Relaxed structures: P-3m1 SiTe2(10-10) on P42/nmc Nb4O5(201)

3 cells of SiTe2(10-10) on 1 of Nb4O5(201), with [0001] along [010]; the film is strained by +2.8% and −2.0% in the plane and −1.1% along its normal. The learned potential PET-MAD placed the film on the substrate, for up to three pairs of terminations. DFT then relaxed up to 6 Å on each side of the interface, with the rest of the substrate held and the rest of the film rigid, and the same atoms of each slab alone.

The interface (40 Nb, 50 O, 12 Si and 24 Te atoms), relaxed in r2SCAN+rVV10:
126
Lattice="6.6448 0 0 0 11.6755 0 0 0 40.96" pbc="T T F"
O 1.606 9.018 6.674
O 5.045 9.019 6.669
O 1.429 3.357 6.977
O 5.224 3.361 6.97
O 0.006 5.986 6.969
Nb 3.33 8.091 7.193
Nb 1.879 5.275 7.48
Nb 4.776 5.273 7.476
Nb 0.006 1.928 7.582
Nb 3.329 2.694 7.677
Nb 1.324 10.725 7.796
Nb 5.332 10.726 7.8
Nb 0.003 8.097 7.853
O 1.911 1.095 7.97
O 4.744 1.099 7.97
O 3.326 9.9 8.313
O 1.922 7.257 8.444
O 4.728 7.253 8.445
O 1.437 4.956 9.398
O 5.213 4.957 9.402
O 0.005 2.191 9.47
O 1.44 11.069 9.849
Nb 3.326 4.082 9.9
O 5.212 11.07 9.852
Nb 0.002 9.582 10.141
Nb 2.015 1.336 10.177
Nb 4.637 1.334 10.178
Nb 1.361 6.843 10.404
Nb 5.29 6.841 10.407
Nb 3.325 10.254 10.463
Nb 0.003 4.108 10.7
O 1.889 8.799 10.772
O 4.755 8.797 10.773
O 3.323 6.018 10.976
O 4.765 3.227 11.149
O 1.887 3.228 11.15
O 1.418 0.972 12.135
O 5.227 0.972 12.135
O 0 9.867 12.335
O 1.418 7.087 12.536
O 5.227 7.087 12.536
Nb 3.322 0.129 12.646
Nb 0 5.612 12.892
Nb 1.964 9.058 12.896
Nb 4.681 9.058 12.896
Nb 1.358 2.866 13.141
Nb 5.287 2.866 13.141
Nb 3.322 6.311 13.145
Nb 0 0.119 13.39
O 1.905 4.836 13.501
O 4.74 4.836 13.501
O 3.322 2.056 13.701
O 1.905 10.951 13.902
O 4.74 10.951 13.902
O 1.432 8.704 14.882
O 5.217 8.704 14.881
O 0.001 5.911 15.081
O 1.423 3.133 15.27
O 5.215 3.129 15.267
Nb 3.321 7.837 15.326
Nb 0 1.666 15.578
Nb 1.963 5.091 15.646
Nb 4.681 5.085 15.636
Nb 3.317 2.37 15.872
Nb 1.319 10.6 15.879
Nb 5.33 10.595 15.876
Nb 0.009 7.844 16.15
O 1.906 0.871 16.217
O 4.734 0.871 16.202
O 1.925 6.997 16.622
O 4.734 6.996 16.602
O 3.326 9.764 16.557
O 1.364 4.741 17.626
O 5.264 4.732 17.599
O 0.004 2.041 17.748
O 1.404 10.867 18.047
O 5.236 10.864 18.025
Nb 3.32 3.912 18.208
Nb 1.966 1.229 18.314
Nb 4.7 1.234 18.289
Nb 6.642 9.344 18.389
Nb 1.353 6.698 18.547
Nb 5.213 6.701 18.518
Nb 3.307 9.963 18.488
Nb 6.636 3.844 18.871
O 3.332 5.837 18.993
O 1.903 8.579 18.999
O 4.721 8.586 18.988
O 1.752 2.967 19.346
O 4.89 2.98 19.345
Te 3.407 0.17 20.533
Te 6.625 5.678 20.917
Te 6.568 10.43 21.643
Te 2.415 2.805 22.933
Si 1.011 4.917 23.214
Si 1.026 0.618 23.279
Te 2.698 6.859 23.375
Si 1.173 8.944 23.366
Te 2.829 10.706 24.218
Te 5.981 1 25.128
Te 5.985 4.855 25.089
Te 6.019 8.68 25.137
Si 0.845 2.919 26.574
Si 0.84 6.828 26.583
Si 0.87 10.71 26.561
Te 2.458 0.942 27.522
Te 2.458 4.834 27.522
Te 2.458 8.726 27.522
Te 5.879 2.959 28.615
Te 5.879 6.851 28.615
Te 5.879 10.743 28.615
Si 0.779 1.083 29.689
Si 0.779 4.974 29.689
Si 0.779 8.866 29.689
Te 2.589 2.823 30.685
Te 2.589 6.715 30.685
Te 2.589 10.607 30.685
Te 5.921 1.445 31.953
Te 5.921 5.336 31.953
Te 5.921 9.228 31.953
Si 1.5 2.169 32.885
Si 1.5 6.061 32.885
Si 1.5 9.953 32.885
Te 2.191 0.22 34.379
Te 2.191 4.112 34.379
Te 2.191 8.003 34.379

The strained slab of P-3m1 SiTe2(10-10) alone (12 Si and 24 Te atoms), relaxed in r2SCAN+rVV10:
36
Lattice="6.6448 0 0 0 11.6755 0 0 0 25.92" pbc="T T F"
Te 6.179 11.053 6.609
Te 5.475 3.293 6.668
Te 1.038 7.086 7.133
Si 6.556 1.457 7.997
Si 0.545 4.581 8.138
Si 0.635 9.455 8.248
Te 2.148 2.541 8.549
Te 2.554 10.699 9.243
Te 2.669 6.484 9.355
Te 5.848 4.914 10.292
Te 5.873 8.836 10.265
Te 5.69 1.038 10.359
Si 0.766 2.957 11.44
Si 0.871 6.879 11.353
Si 0.891 10.749 11.405
Te 2.426 0.98 12.444
Te 2.426 4.872 12.444
Te 2.426 8.764 12.444
Te 5.847 2.997 13.537
Te 5.847 6.889 13.537
Te 5.847 10.781 13.537
Si 0.747 1.121 14.611
Si 0.747 5.013 14.611
Si 0.747 8.904 14.611
Te 2.557 2.861 15.607
Te 2.557 6.753 15.607
Te 2.557 10.645 15.607
Te 5.888 1.483 16.876
Te 5.888 5.375 16.876
Te 5.888 9.267 16.876
Si 1.468 2.208 17.807
Si 1.468 6.099 17.807
Si 1.468 9.991 17.807
Te 2.159 0.258 19.301
Te 2.159 4.15 19.301
Te 2.159 8.042 19.301
